Relaxed structures: R3m GeTe(11-20) on Pnnm RuSb2(010)

3 cells of GeTe(11-20) on 4 of RuSb2(010), with [2-201] along [100]; the film is strained by +1.4% and −3.2% in the plane and +0.2% along its normal. The learned potential PET-MAD placed the film on the substrate, for up to three pairs of terminations. DFT then relaxed up to 6 Å on each side of the interface, with the rest of the substrate held and the rest of the film rigid, and the same atoms of each slab alone.

The strained slab of R3m GeTe(11-20) alone (33 Ge and 33 Te atoms), relaxed in r2SCAN+rVV10:
66
Lattice="0 5.9599 0 -12.8049 0 0 0 0 34.56" pbc="T T F"
Te -10.866 5.209 6.805
Te -6.599 5.207 6.806
Te -2.329 5.208 6.807
Ge -10.857 2.546 7.054
Ge -6.589 2.544 7.054
Ge -2.321 2.545 7.055
Ge -8.792 5.375 8.678
Ge -4.524 5.374 8.678
Ge -0.255 5.376 8.679
Te -8.701 2.26 8.876
Te -4.432 2.259 8.876
Te -0.163 2.261 8.876
Te -10.888 5.242 11.025
Te -6.62 5.24 11.025
Te -2.352 5.239 11.025
Ge -11.007 2.542 11.144
Ge -6.739 2.541 11.144
Ge -2.47 2.54 11.144
Te -8.763 2.264 13.094
Te -4.495 2.264 13.094
Te -0.226 2.264 13.094
Ge -8.956 5.428 13.096
Ge -4.688 5.428 13.096
Ge -0.42 5.428 13.096
Ge -11.09 2.448 15.189
Ge -6.822 2.448 15.189
Ge -2.554 2.448 15.189
Te -10.897 5.244 15.187
Te -6.629 5.244 15.187
Te -2.361 5.244 15.187
Te -8.763 2.264 17.28
Te -4.495 2.264 17.28
Te -0.226 2.264 17.28
Ge -8.956 5.428 17.281
Ge -4.688 5.428 17.281
Ge -0.42 5.428 17.281
Ge -11.09 2.448 19.374
Ge -6.822 2.448 19.374
Ge -2.554 2.448 19.374
Te -10.897 5.244 19.372
Te -6.629 5.244 19.372
Te -2.361 5.244 19.372
Te -8.763 2.264 21.465
Te -4.495 2.264 21.465
Te -0.226 2.264 21.465
Ge -8.956 5.428 21.466
Ge -4.688 5.428 21.466
Ge -0.42 5.428 21.466
Ge -11.022 2.54 23.429
Ge -6.754 2.54 23.429
Ge -2.485 2.54 23.429
Te -10.898 5.254 23.508
Te -6.63 5.254 23.508
Te -2.362 5.254 23.508
Te -8.719 2.267 25.694
Te -4.451 2.267 25.694
Te -0.183 2.267 25.694
Ge -8.798 5.382 25.924
Ge -4.53 5.382 25.924
Ge -0.261 5.382 25.924
Ge -10.881 2.525 27.514
Ge -6.613 2.525 27.514
Ge -2.345 2.525 27.514
Te -10.88 5.226 27.796
Te -6.612 5.226 27.796
Te -2.344 5.226 27.796
